Relaxed point defects in CaIn2Se4 (R-3m)

Each is one defect in a periodic cell, named by the atoms that it adds and removes. Nearby atoms may have rearranged, and its site needn't be the most stable one. Unless it was free, the lattice is the bulk crystal's, which may come from another functional.

One Se vacancy (Ca7In14Se27, charge +2), relaxed in r2SCAN+rVV10:
48
Lattice="-10.4391 3.6162 0 -2.0878 10.8487 0 0 -4.8216 -13.4939" pbc="T T T"
Ca -10.294 6.102 -13.255
Ca -2.112 -1.374 -13.232
Ca -4.3 2.51 -13.236
Se -8.361 -0.009 -11.896
Se -4.194 0.02 -11.901
Se -10.439 3.598 -11.932
Se -2.062 3.634 -11.888
Se -6.418 3.702 -11.862
Se -8.197 7.325 -11.872
Se -4.171 7.048 -11.827
In -4.172 0.008 -9.401
In -8.224 0.065 -9.42
In -2.081 3.501 -9.396
In -10.413 3.606 -9.436
In -6.272 3.656 -9.381
In -8.336 7.237 -9.393
In -4.283 7.283 -9.355
Se -2.075 -1.167 -8.26
Se -4.205 2.412 -8.255
Se -10.41 6.006 -8.265
Se -2.069 6.026 -8.336
Se -8.357 2.425 -8.242
Se -6.292 6.025 -8.184
Se -8.322 9.639 -8.236
In -2.094 6.028 -5.555
Se -2.098 3.444 -5.309
Se -4.325 7.34 -5.31
Se -10.292 10.941 -5.299
Se -4.181 0.01 -5.159
Se -10.446 3.646 -5.203
Se -6.296 3.619 -5.196
Se -8.35 7.229 -5.194
In -8.404 2.439 -4.037
In -4.237 2.422 -4.034
In -10.417 6.045 -4.032
In -6.275 5.998 -4.045
In -8.341 9.611 -4.032
In -4.161 9.694 -4.03
Se -4.113 2.505 -1.553
Se -6.131 6.07 -1.563
Se -8.468 9.648 -1.552
Se -10.47 13.164 -1.553
Se -10.53 6.113 -1.549
Se -4.111 9.538 -1.549
Ca -6.26 10.846 -0.088
Ca -10.419 3.637 -0.021
Ca -6.286 3.64 -0.03
Ca -8.342 7.196 -0.032

One Se vacancy (Ca7In14Se27, charge -2), loosely relaxed in r2SCAN+rVV10:
48
Lattice="-10.4391 3.6162 0 -2.0878 10.8487 0 0 -4.8216 -13.4939" pbc="T T T"
Ca -10.366 -1.191 -13.469
Ca -6.25 -1.185 -13.451
Ca -8.316 2.406 -13.45
Ca -4.125 2.421 -13.45
Ca -10.394 6.054 -13.473
Ca -2.024 -1.25 -13.433
Ca -6.185 6.025 -13.435
Se -8.287 0.033 -11.916
Se -4.121 -0.018 -11.935
Se -6.219 3.607 -11.899
Se -2.038 3.61 -11.928
Se -10.401 3.656 -11.912
Se -8.296 7.229 -11.921
Se -4.09 7.207 -11.876
In -4.178 -0.209 -9.423
In -6.29 3.642 -9.375
In -10.533 3.732 -9.391
In -2.495 3.933 -9.42
In -3.58 6.723 -9.396
In -8.381 7.259 -9.394
In -8.843 0.047 -9.35
Se -2.008 -1.437 -8.408
Se -6.184 6.096 -8.382
Se -10.653 6.231 -8.402
Se -8.489 9.691 -8.378
Se -4.277 2.224 -8.321
Se -8.41 2.62 -8.277
Se -10.464 3.638 -5.25
Se -8.345 7.24 -5.252
Se -4.185 0.007 -5.238
Se -6.251 3.622 -5.238
Se -2.116 3.646 -5.226
Se -4.156 7.231 -5.234
Se -10.46 10.838 -5.24
In -8.369 2.423 -4.114
In -10.447 6.048 -4.097
In -6.264 6.027 -4.078
In -8.359 9.64 -4.071
In -4.192 9.65 -4.078
In -4.188 2.407 -4.049
In -2.099 6.036 -4.025
Se -8.298 2.418 -1.627
Se -4.147 2.413 -1.561
Se -10.39 6.04 -1.613
Se -6.215 6.046 -1.592
Se -4.122 9.645 -1.595
Se -8.293 9.655 -1.582
Se -2.044 6 -1.548

One Ca vacancy (Ca6In14Se28, charge -2), relaxed in r2SCAN+rVV10:
48
Lattice="-10.4391 3.6162 0 -2.0878 10.8487 0 0 -4.8216 -13.4939" pbc="T T T"
Ca -2.059 -1.308 -13.489
Se -8.549 -0.096 -11.984
Se -4.179 0.002 -11.969
Se -2.079 3.826 -11.986
Se -4.002 7.116 -11.979
Se -6.307 3.556 -11.93
Se -10.47 3.69 -11.926
Se -8.279 7.225 -11.935
In -8.348 -0.004 -9.541
In -4.166 -0.003 -9.48
In -2.072 3.63 -9.54
In -4.156 7.227 -9.534
In -10.429 3.62 -9.437
In -6.257 3.616 -9.442
In -8.34 7.233 -9.446
Se -2.091 -1.212 -8.311
Se -8.348 2.398 -8.3
Se -4.16 2.403 -8.317
Se -10.436 6.037 -8.299
Se -6.251 6.028 -8.298
Se -2.078 6.026 -8.287
Se -8.345 9.651 -8.312
Se -4.179 -0.006 -5.186
Se -10.447 3.618 -5.213
Se -6.272 3.616 -5.203
Se -2.087 3.607 -5.2
Se -8.364 7.24 -5.185
Se -4.177 7.246 -5.2
Se -10.432 10.856 -5.19
In -4.184 2.411 -4.053
In -6.267 6.028 -4.059
In -2.094 6.024 -4.065
In -8.367 2.417 -3.969
In -10.45 6.014 -3.96
In -8.358 9.645 -4.022
In -4.175 9.647 -3.957
Se -4.251 2.423 -1.564
Se -2.059 5.958 -1.575
Se -6.223 6.091 -1.571
Se -8.525 2.53 -1.524
Se -10.451 5.819 -1.515
Se -8.349 9.645 -1.533
Se -3.98 9.745 -1.514
Ca -6.373 3.647 0.001
Ca -8.43 7.159 -0.003
Ca -4.1 7.31 -0.004
Ca -6.158 10.823 -0.005
Ca -10.47 10.955 -0.013

One Ca vacancy (Ca6In14Se28, charge -1, atomic moments summing to 0.6 μB), relaxed in r2SCAN+rVV10:
48
Lattice="-10.4391 3.6162 0 -2.0878 10.8487 0 0 -4.8216 -13.4939" pbc="T T T"
Ca -2.056 -1.337 -13.489
Ca -6.353 -1.134 -13.482
Ca -8.42 2.364 -13.492
Se -8.607 -0.103 -12.018
Se -4.151 -0.014 -11.962
Se -2.118 3.854 -11.986
Se -4.019 7.064 -11.963
Se -8.277 7.247 -11.955
Se -6.302 3.532 -11.928
Se -10.498 3.704 -11.948
In -8.349 0.004 -9.566
In -4.165 -0.001 -9.468
In -10.431 3.62 -9.451
In -2.081 3.64 -9.52
In -8.344 7.238 -9.458
In -4.147 7.21 -9.497
In -6.259 3.617 -9.437
Se -2.087 -1.221 -8.326
Se -8.356 2.395 -8.321
Se -4.161 2.406 -8.318
Se -10.442 6.038 -8.322
Se -6.263 6.029 -8.306
Se -2.067 6.027 -8.284
Se -8.359 9.657 -8.334
Se -4.165 -0.014 -5.167
Se -10.458 3.617 -5.215
Se -6.262 3.616 -5.194
Se -2.084 3.608 -5.175
Se -8.363 7.239 -5.184
Se -4.169 7.249 -5.179
Se -10.436 10.865 -5.177
In -6.266 6.029 -4.062
In -8.376 2.432 -4.004
In -4.182 2.405 -4.042
In -10.442 6.005 -3.981
In -2.093 6.027 -4.049
In -8.359 9.645 -4.034
In -4.175 9.64 -3.933
Se -2.032 5.943 -1.553
Se -6.227 6.114 -1.571
Se -4.252 2.398 -1.546
Se -8.509 2.583 -1.538
Se -10.409 5.792 -1.516
Se -8.377 9.66 -1.54
Se -3.92 9.75 -1.481
Ca -4.108 7.283 -0.008
Ca -6.176 10.78 -0.017
Ca -10.472 10.983 -0.014

One In vacancy (Ca7In13Se28, charge -2, atomic moments summing to 0.6 μB), relaxed in r2SCAN+rVV10:
48
Lattice="-10.4391 3.6162 0 -2.0878 10.8487 0 0 -4.8216 -13.4939" pbc="T T T"
Ca -0.023 -4.782 -13.482
Se -8.346 0.001 -11.883
Se -4.213 -0.014 -11.872
Se -10.434 3.624 -11.922
Se -6.204 3.581 -11.945
Se -2.099 3.647 -11.873
Se -8.367 7.19 -11.941
Se -4.205 7.304 -11.905
In -6.255 3.604 -9.454
In -8.341 7.219 -9.452
In -8.345 -0.011 -9.382
In -4.168 -0.007 -9.384
In -10.43 3.621 -9.432
In -2.083 3.619 -9.374
In -4.165 7.234 -9.407
Se -2.069 -1.201 -8.256
Se -8.344 2.418 -8.276
Se -4.191 2.407 -8.255
Se -10.419 6.023 -8.265
Se -6.265 6.006 -8.291
Se -8.346 9.607 -8.259
Se -2.094 6.031 -8.232
Se -2.091 3.597 -5.232
Se -4.183 7.227 -5.216
Se -10.439 10.874 -5.223
Se -4.18 -0.01 -5.133
Se -10.413 3.586 -5.14
Se -6.25 3.658 -5.133
Se -8.392 7.229 -5.128
In -8.321 2.308 -4.084
In -4.086 2.461 -4.107
In -10.561 6.046 -4.105
In -6.19 6.109 -4.087
In -4.181 9.528 -4.117
In -8.462 9.704 -4.108
Se -2.038 6.042 -1.762
Se -4.175 2.386 -1.577
Se -8.374 2.474 -1.561
Se -6.248 6.029 -1.559
Se -10.467 6.079 -1.57
Se -8.352 9.646 -1.579
Se -4.127 9.6 -1.578
Ca -2.132 3.717 -0.055
Ca -10.502 10.851 -0.073
Ca -6.262 3.601 -0.02
Ca -8.34 7.235 -0.022
Ca -4.084 7.159 -0.047
Ca -6.244 10.829 -0.031

One interstitial Se atom (Ca7In14Se29, charge -2), loosely relaxed in r2SCAN+rVV10:
50
Lattice="-10.4391 3.6162 0 -2.0878 10.8487 0 0 -4.8216 -13.4939" pbc="T T T"
Ca -6.257 -1.2 -13.37
Ca -2.081 -1.215 -13.358
Ca -6.263 6.016 -13.38
Se -8.499 0.063 -12.105
Se -6.245 3.444 -12.104
Se -10.306 3.697 -12.074
Se -2.094 3.598 -11.927
Se -4.16 -0.017 -11.806
Se -8.32 7.248 -11.784
Se -4.209 7.233 -11.773
In -8.799 0.143 -9.626
In -6.18 3.164 -9.618
In -10.171 3.974 -9.594
In -2.113 3.628 -9.415
In -4.08 -0.225 -9.25
In -4.481 7.238 -9.22
In -8.182 7.462 -9.224
Se -8.797 10.036 -8.56
Se -1.608 -0.927 -8.484
Se -6.361 5.419 -8.509
Se -8.408 2.427 -8.409
Se -4.075 2.26 -8.285
Se -2.29 6.023 -8.293
Se -10.362 6.242 -8.283
Se -6.261 8.412 -7.613
Se -10.396 3.603 -5.254
Se -10.431 10.861 -5.251
Se -4.117 0.062 -5.24
Se -6.235 3.549 -5.248
Se -2.107 3.621 -5.224
Se -8.356 7.211 -5.226
Se -4.109 7.204 -5.237
In -6.232 5.979 -4.16
In -8.308 9.667 -4.154
In -8.328 2.396 -4.057
In -10.454 6.011 -4.099
In -2.05 6.018 -4.053
In -4.144 9.638 -4.115
In -4.16 2.415 -3.99
Se -6.214 5.947 -1.67
Se -8.317 9.733 -1.663
Se -8.372 2.507 -1.57
Se -10.547 5.994 -1.615
Se -1.966 5.978 -1.567
Se -4.25 9.568 -1.621
Se -4.171 2.412 -1.5
Ca -8.355 7.233 -0.228
Ca -4.109 7.117 -0.044
Ca -2.224 10.825 -0.005
Ca -10.367 10.955 -0.002

One interstitial In atom (Ca7In15Se28, charge +3), relaxed in r2SCAN+rVV10:
50
Lattice="-10.4391 3.6162 0 -2.0878 10.8487 0 0 -4.8216 -13.4939" pbc="T T T"
Ca -6.318 -1.228 -13.466
Ca -4.199 2.539 -13.475
Ca -6.374 5.958 -13.47
Ca -10.422 6.079 -13.464
Ca -12.468 9.58 -13.467
Se -8.363 0.005 -11.843
Se -4.248 0.069 -11.797
Se -10.334 3.603 -11.832
Se -6.291 3.614 -11.797
Se -2.093 3.578 -11.837
Se -4.192 7.078 -11.773
Se -8.346 7.241 -11.833
In -2.095 -1.248 -11.431
In -8.381 -0.032 -9.366
In -2.032 3.568 -9.36
In -8.324 7.26 -9.355
In -6.242 3.606 -9.309
In -10.19 3.726 -9.262
In -4.376 0.143 -9.223
In -4.156 6.943 -9.2
Se -2.069 -1.218 -8.64
Se -8.291 2.346 -8.151
Se -8.404 9.628 -8.153
Se -4.137 2.481 -8.111
Se -2.024 5.933 -8.113
Se -6.323 5.987 -8.125
Se -10.396 6.062 -8.137
Se -10.484 3.549 -5.275
Se -4.241 7.336 -5.271
Se -10.388 10.892 -5.26
Se -4.21 -0.037 -5.237
Se -6.323 3.664 -5.227
Se -8.309 7.249 -5.222
Se -2.102 3.642 -4.848
In -2.111 6.277 -4.172
In -4.372 2.326 -4.108
In -8.387 2.424 -4.066
In -10.289 5.905 -4.143
In -6.246 6.051 -4.04
In -8.38 9.635 -4.034
In -4.222 9.682 -4.009
Ca -2.068 3.697 -1.783
Se -2.105 6.424 -1.657
Se -4.387 2.264 -1.588
Se -8.329 2.408 -1.581
Se -10.19 5.864 -1.624
Se -6.127 5.979 -1.556
Se -8.436 9.559 -1.546
Se -4.211 9.769 -1.525
Ca -8.233 7.158 -0.024

Se in place of one Ca atom (Ca6In14Se29, charge -2), loosely relaxed in r2SCAN+rVV10:
49
Lattice="-10.4391 3.6162 0 -2.0878 10.8487 0 0 -4.8216 -13.4939" pbc="T T T"
Se -2.279 4.371 -12.969
Se -8.57 -0.12 -11.963
Se -4.256 -0.137 -12.018
Se -10.441 3.615 -11.982
Se -8.38 7.164 -11.972
Se -6.27 3.527 -11.934
Se -4.064 7.103 -11.916
Se -1.99 2.845 -11.183
In -8.284 0.149 -9.545
In -4.164 0.166 -9.542
In -10.419 3.785 -9.487
In -6.245 3.755 -9.452
In -8.366 7.35 -9.487
In -4.22 7.43 -9.498
In -2.083 3.823 -8.854
Se -2.093 -1.01 -8.325
Se -8.35 2.538 -8.329
Se -6.271 6.158 -8.308
Se -8.318 9.749 -8.346
Se -2.079 6.348 -8.187
Se -4.333 2.436 -8.149
Se -10.271 6.081 -8.112
Se -4.196 0.096 -5.279
Se -10.382 3.706 -5.333
Se -6.143 3.771 -5.313
Se -4.13 7.293 -5.289
Se -10.357 10.855 -5.297
Se -2.02 3.647 -5.23
Se -8.312 7.326 -5.19
In -8.234 2.48 -4.197
In -4.127 9.752 -4.154
In -4.148 2.487 -4.093
In -6.207 6.131 -4.088
In -2.034 6.111 -4.138
In -10.371 6.046 -3.984
In -8.299 9.726 -4.019
Se -8.522 2.434 -1.761
Se -2.1 5.858 -1.663
Se -4.171 9.633 -1.693
Se -4.272 2.396 -1.602
Se -6.26 6.022 -1.605
Se -10.448 5.742 -1.542
Se -8.4 9.64 -1.533
Ca -6.471 3.566 -0.077
Ca -4.135 7.194 -0.054
Ca -10.581 10.939 -0.088
Ca -2.06 3.453 -0.029
Ca -8.413 7.123 -0.035
Ca -6.188 10.804 -0.012

Se in place of one Ca atom (Ca6In14Se29, charge -1, atomic moments summing to 0.6 μB), loosely relaxed in r2SCAN+rVV10:
49
Lattice="-10.4391 3.6162 0 -2.0878 10.8487 0 0 -4.8216 -13.4939" pbc="T T T"
Ca -2.015 -1.423 -13.492
Ca -6.351 -1.167 -13.453
Se -2.086 4.619 -13.366
Ca -6.261 6.007 -13.428
Se -4.131 -0.055 -11.991
Se -6.247 3.511 -11.961
Se -10.442 3.635 -11.96
Se -8.557 -0.138 -11.932
Se -4.032 7.006 -11.918
Se -8.417 7.213 -11.94
Se -2.066 3.167 -11.475
In -8.309 0.138 -9.507
In -4.171 0.122 -9.505
In -10.444 3.743 -9.469
In -6.255 3.731 -9.479
In -4.223 7.375 -9.499
In -8.376 7.333 -9.45
In -2.101 3.84 -9.019
Se -2.102 -1.072 -8.317
Se -8.351 2.535 -8.32
Se -6.288 6.121 -8.311
Se -8.329 9.741 -8.324
Se -4.276 2.46 -8.217
Se -10.374 6.091 -8.183
Se -2.095 6.303 -8.177
Se -10.429 3.708 -5.295
Se -6.197 3.729 -5.261
Se -10.409 10.854 -5.259
Se -4.215 0.083 -5.241
Se -2.068 3.623 -5.188
Se -8.356 7.297 -5.176
Se -4.174 7.267 -5.243
In -8.33 2.476 -4.221
In -4.162 9.717 -4.169
In -6.265 6.099 -4.05
In -2.078 6.072 -4.11
In -4.187 2.466 -4.029
In -8.337 9.705 -4.028
In -10.417 6.073 -3.937
Se -8.273 2.414 -1.74
Se -4.238 9.704 -1.684
Se -2.072 5.837 -1.63
Se -6.225 6.052 -1.567
Se -4.26 2.395 -1.542
Se -10.403 5.684 -1.51
Se -8.342 9.582 -1.543
Ca -4.079 7.246 -0.094
Ca -10.497 10.864 -0.126
Ca -8.41 7.107 -0.002

Ca in place of one Se atom (Ca8In14Se27, charge +2), relaxed in r2SCAN+rVV10:
49
Lattice="-10.4391 3.6162 0 -2.0878 10.8487 0 0 -4.8216 -13.4939" pbc="T T T"
Ca -4.345 2.424 -13.295
Ca -10.245 6.01 -13.307
Ca -2.135 -1.506 -12.868
Se -2.054 3.571 -12.067
Se -8.368 -0.02 -11.984
Se -4.289 -0.017 -11.897
Se -10.412 3.572 -11.893
Se -6.41 3.675 -11.902
Se -8.177 7.277 -11.926
Se -4.151 6.828 -11.766
In -8.35 0.011 -9.477
In -2.058 3.655 -9.544
In -4.197 0.033 -9.386
In -10.392 3.641 -9.379
In -6.262 3.668 -9.404
In -8.307 7.269 -9.42
In -4.145 7.187 -9.271
Se -2.083 -1.184 -8.307
Se -8.325 2.4 -8.283
Se -4.128 2.473 -8.338
Se -2.013 5.983 -8.261
Se -10.438 6.077 -8.336
Se -8.372 9.667 -8.284
Se -6.289 6.041 -8.204
Se -4.353 0.139 -5.334
Se -6.144 3.852 -5.305
Se -10.437 3.645 -5.234
Se -8.38 7.324 -5.235
Se -4.127 7.373 -5.21
Se -10.536 10.983 -5.219
Se -2.065 3.843 -4.973
In -8.13 2.557 -4.302
In -4.405 9.793 -4.305
In -4.166 2.491 -4.197
In -10.438 6.037 -4.176
In -6.207 6.271 -4.117
In -8.534 9.75 -4.14
Ca -2.102 7.777 -3.114
In -2.107 4.648 -2.303
Se -4.082 9.493 -1.749
Se -10.527 13.105 -1.747
Se -4.014 2.566 -1.626
Se -6.21 6 -1.619
Se -10.63 6.232 -1.606
Se -8.364 9.656 -1.632
Ca -10.423 3.634 -0.084
Ca -6.326 3.578 -0.079
Ca -8.347 7.213 -0.057
Ca -6.21 10.814 -0.107

Ca in place of one Se atom (Ca8In14Se27, charge -2), relaxed in r2SCAN+rVV10:
49
Lattice="-10.4391 3.6162 0 -2.0878 10.8487 0 0 -4.8216 -13.4939" pbc="T T T"
Ca -2.085 -1.286 -13.382
Ca -10.411 6.071 -13.355
Ca -4.238 2.467 -13.333
Se -8.331 0.002 -12.035
Se -4.206 7.161 -11.963
Se -4.199 -0.014 -11.93
Se -10.433 3.598 -11.906
Se -6.377 3.645 -11.899
Se -2.089 3.608 -11.887
Se -8.309 7.289 -11.915
In -8.691 -0.333 -9.513
In -4.188 0.044 -9.405
In -10.388 3.578 -9.373
In -6.303 3.615 -9.357
In -3.762 7.098 -9.415
In -8.289 7.222 -9.375
In -1.99 4.038 -9.331
Se -8.336 2.263 -8.355
Se -2.107 -1.11 -8.32
Se -4.187 2.443 -8.341
Se -10.356 5.975 -8.325
Se -6.222 6.043 -8.332
Se -8.318 9.632 -8.329
Ca -2.099 6.11 -7.073
Se -6.304 3.599 -5.356
Se -4.18 0.008 -5.335
Se -10.464 3.675 -5.334
Se -8.321 7.249 -5.328
Se -2.121 3.748 -5.152
Se -4.072 7.223 -5.129
Se -10.517 10.786 -5.114
In -4.276 2.394 -4.136
In -8.407 2.474 -4.14
In -6.293 5.972 -4.126
In -10.389 6.066 -4.143
In -8.278 9.599 -4.097
In -4.174 9.75 -4.109
In -2.095 6.035 -3.722
Se -8.347 2.383 -1.662
Se -4.157 2.423 -1.655
Se -10.467 6.027 -1.664
Se -6.237 6.062 -1.639
Se -4.196 9.613 -1.633
Se -8.397 9.662 -1.619
Se -2.111 6.027 -1.303
Ca -6.259 3.63 -0.037
Ca -8.381 7.223 -0.018
Ca -2.09 10.819 -0.005
Ca -6.28 10.852 0.001

Ca in place of one Se atom (Ca8In14Se27, charge -1, atomic moments summing to 0.6 μB), relaxed in r2SCAN+rVV10:
49
Lattice="-10.4391 3.6162 0 -2.0878 10.8487 0 0 -4.8216 -13.4939" pbc="T T T"
Ca -8.373 2.409 -13.491
Ca -2.079 -1.268 -13.372
Ca -4.241 2.469 -13.354
Ca -10.381 6.091 -13.375
Se -8.313 0.021 -11.996
Se -4.181 7.16 -11.956
Se -4.183 -0.003 -11.928
Se -10.43 3.637 -11.909
Se -2.084 3.648 -11.931
Se -6.354 3.658 -11.897
Se -8.278 7.296 -11.928
In -8.597 -0.322 -9.466
In -4.1 -0.069 -9.417
In -6.305 3.528 -9.373
In -10.418 3.621 -9.391
In -2.186 4.051 -9.427
In -3.968 6.852 -9.44
In -8.354 7.225 -9.408
Se -2.022 -1.325 -8.368
Se -4.157 2.366 -8.364
Se -10.507 6.088 -8.379
Se -8.386 2.321 -8.336
Se -6.335 5.964 -8.317
Se -8.263 9.616 -8.323
Ca -2.066 6.136 -7.057
Se -4.171 0.03 -5.313
Se -6.276 3.616 -5.33
Se -10.457 3.693 -5.324
Se -8.314 7.255 -5.32
Se -2.112 3.771 -5.134
Se -4.074 7.231 -5.124
Se -10.51 10.808 -5.102
In -4.257 2.407 -4.101
In -8.394 2.501 -4.133
In -6.288 5.985 -4.115
In -10.381 6.079 -4.125
In -8.27 9.607 -4.088
In -4.167 9.764 -4.1
In -2.094 6.059 -3.703
Se -8.332 2.398 -1.661
Se -10.467 6.065 -1.65
Se -4.15 2.437 -1.628
Se -6.235 6.073 -1.638
Se -4.161 9.623 -1.631
Se -8.38 9.662 -1.615
Se -2.095 6.043 -1.288
Ca -10.407 3.629 -0.027
Ca -6.259 3.651 -0.026
Ca -6.259 10.849 -0.018

Ca in place of one In atom (Ca8In13Se28, charge -1), relaxed in r2SCAN+rVV10:
49
Lattice="-10.4391 3.6162 0 -2.0878 10.8487 0 0 -4.8216 -13.4939" pbc="T T T"
Ca -6.267 -1.209 -13.475
Ca -8.346 2.409 -13.49
Ca -6.256 6.028 -13.487
Ca -2.1 6.032 -13.46
Se -8.354 0 -11.878
Se -4.187 -0.005 -11.895
Se -10.425 3.611 -11.91
Se -6.22 3.594 -11.944
Se -2.087 3.628 -11.869
Se -8.383 7.199 -11.938
Se -4.185 7.281 -11.901
In -6.257 3.609 -9.465
In -8.345 7.214 -9.459
In -8.332 -0.003 -9.391
In -4.167 -0.004 -9.414
In -10.43 3.616 -9.431
In -2.084 3.6 -9.384
In -4.179 7.242 -9.415
Se -2.075 -1.194 -8.264
Se -8.341 2.42 -8.281
Se -4.2 2.403 -8.268
Se -10.418 6.017 -8.267
Se -6.268 6.005 -8.297
Se -8.336 9.605 -8.277
Se -2.093 6.028 -8.241
Se -2.098 3.313 -5.319
Se -4.423 7.379 -5.318
Se -10.215 10.994 -5.302
Se -4.188 -0.011 -5.186
Se -10.402 3.551 -5.18
Se -6.241 3.691 -5.167
Se -8.434 7.228 -5.168
Ca -2.102 6.006 -4.339
In -4.185 2.387 -4.057
In -4.196 9.642 -4.055
In -8.358 9.656 -4.052
In -8.288 2.413 -4.034
In -10.489 5.951 -4.044
In -6.305 6.102 -4.041
Se -4.19 2.405 -1.56
Se -10.436 6.009 -1.55
Se -2.081 6.024 -1.632
Se -8.34 9.643 -1.558
Se -4.171 9.656 -1.559
Se -8.354 2.433 -1.541
Se -6.265 6.028 -1.549
Ca -2.092 3.682 -0.044
Ca -4.103 7.2 -0.044
Ca -10.501 10.818 -0.045

In in place of one Se atom (Ca7In15Se27, charge +1), relaxed in r2SCAN+rVV10:
49
Lattice="-10.4391 3.6162 0 -2.0878 10.8487 0 0 -4.8216 -13.4939" pbc="T T T"
Ca -5.76 -0.835 -13.471
Ca -7.887 2.65 -13.454
Ca -9.83 -0.996 -13.379
Ca -3.699 2.736 -13.415
Ca -1.6 -0.972 -13.321
Se -11.772 7.404 -11.752
Se -7.911 7.61 -11.774
Se -5.914 3.951 -11.749
Se -3.854 7.189 -11.64
Se -7.73 0.354 -11.486
Se -3.668 0.45 -11.514
Se -9.93 3.859 -11.516
In -6.033 6.869 -10.089
In -2.907 5.172 -9.931
In -7.542 3.037 -9.817
In -9.821 6.586 -9.829
In -5.499 -0.593 -9.724
In -3.598 2.513 -9.583
In -1.141 -0.627 -9.48
In -11.267 10.431 -9.28
Se -7.617 5.442 -8.563
Se -3.342 -1.885 -8.547
Se -5.708 1.639 -8.297
Se -1.307 1.745 -8.34
Se -9.375 8.822 -8.348
Se -9.462 1.958 -8.218
Se -5.703 3.895 -5.15
Se -7.837 7.45 -5.163
Se -9.955 11.132 -5.162
Se -3.612 0.297 -5.137
Se -9.907 3.927 -5.118
Se -1.541 3.897 -5.093
Se -3.629 7.495 -5.141
In -7.836 9.901 -4.134
In -7.817 2.699 -4.032
In -3.642 2.697 -3.959
In -5.74 6.298 -4.009
In -3.633 9.896 -3.993
In -9.911 6.298 -3.921
In -1.565 6.294 -3.944
Se -7.906 9.792 -1.627
Se -7.788 2.677 -1.519
Se -5.761 6.36 -1.501
Se -3.598 9.94 -1.485
Se -3.673 2.713 -1.442
Se -10.001 6.24 -1.401
Se -1.66 6.225 -1.434
Ca -9.91 11.045 -0.094
Ca -5.856 11.039 -0.137

In in place of one Se atom (Ca7In15Se27, charge +3), relaxed in r2SCAN+rVV10:
49
Lattice="-10.4391 3.6162 0 -2.0878 10.8487 0 0 -4.8216 -13.4939" pbc="T T T"
Ca -2.161 -1.327 -13.309
Ca -4.617 2.501 -13.03
Ca -10.008 6.005 -13.026
Se -2.069 3.521 -12.249
Se -8.317 -0.018 -11.963
Se -4.195 0.021 -11.878
Se -10.492 3.496 -11.9
Se -4.139 7.075 -11.897
Se -6.674 3.821 -11.771
Se -8.045 7.456 -11.775
In -2.066 3.54 -9.634
In -8.313 -0.044 -9.465
In -4.173 -0.068 -9.369
In -10.417 3.528 -9.397
In -4.17 7.166 -9.395
In -6.302 3.618 -9.297
In -8.286 7.229 -9.292
Se -4.117 2.41 -8.379
Se -2.046 5.893 -8.414
Se -10.469 5.996 -8.39
Se -2.08 -1.276 -8.266
Se -8.366 2.321 -8.233
Se -6.229 6.012 -8.156
Se -8.358 9.65 -8.213
Se -4.223 0.074 -5.251
Se -10.439 3.684 -5.268
Se -4.186 7.245 -5.304
Se -10.431 10.854 -5.302
Se -6.223 3.682 -5.246
Se -2.101 3.696 -5.211
Se -8.355 7.279 -5.231
In -8.315 2.442 -4.271
In -4.222 9.684 -4.281
In -4.174 2.461 -4.071
In -10.442 6.083 -4.105
In -6.274 6.093 -4.094
In -2.093 6.071 -4.125
In -8.374 9.68 -4.08
In -2.083 7.727 -1.814
Se -4.086 9.474 -1.696
Se -10.499 13.066 -1.686
Se -4.155 2.43 -1.582
Se -10.576 6.127 -1.616
Se -6.153 6.05 -1.59
Se -8.402 9.658 -1.575
Ca -10.399 3.728 -0.053
Ca -8.41 7.183 -0.078
Ca -6.244 3.645 -0.021
Ca -6.237 10.866 -0.024

In in place of one Se atom (Ca7In15Se27, charge -1), relaxed in r2SCAN+rVV10:
49
Lattice="-10.4391 3.6162 0 -2.0878 10.8487 0 0 -4.8216 -13.4939" pbc="T T T"
Ca -2.071 -1.279 -13.47
Ca -4.15 2.439 -13.461
Ca -10.464 6.021 -13.454
Ca -6.262 6.054 -13.467
Ca -2.083 6.009 -13.287
Se -4.178 -0.017 -12.001
Se -8.262 0.051 -11.902
Se -10.424 3.579 -11.941
Se -6.267 3.633 -11.935
Se -8.378 7.262 -11.949
Se -2.082 3.523 -11.804
Se -4.241 7.241 -11.806
In -4.186 0.021 -9.52
In -8.441 7.219 -9.455
In -10.347 3.504 -9.448
In -6.215 3.717 -9.439
In -8.2 0.017 -9.35
In -2.082 3.439 -9.231
In -4.301 7.388 -9.236
In -2.103 6.029 -8.461
Se -2.119 -0.985 -8.262
Se -4.313 2.31 -8.256
Se -8.224 2.465 -8.279
Se -10.363 5.85 -8.26
Se -6.415 6.068 -8.255
Se -8.196 9.577 -8.286
Se -4.183 -0.01 -5.218
Se -10.464 3.622 -5.226
Se -6.297 3.614 -5.23
Se -2.099 3.64 -5.222
Se -8.387 7.245 -5.225
Se -4.165 7.254 -5.22
Se -10.484 10.849 -5.233
In -8.395 2.42 -4.055
In -4.206 2.409 -4.091
In -6.284 6.032 -4.102
In -8.374 9.648 -4.069
In -10.457 6.025 -4.048
In -2.109 6.033 -4.017
In -4.185 9.662 -4.024
Se -8.414 2.402 -1.567
Se -4.184 2.417 -1.606
Se -10.42 5.953 -1.561
Se -6.224 6.068 -1.618
Se -8.361 9.671 -1.583
Se -2.091 5.982 -1.546
Se -4.144 9.681 -1.536
Ca -6.293 3.635 -0.052
Ca -8.335 7.228 -0.023
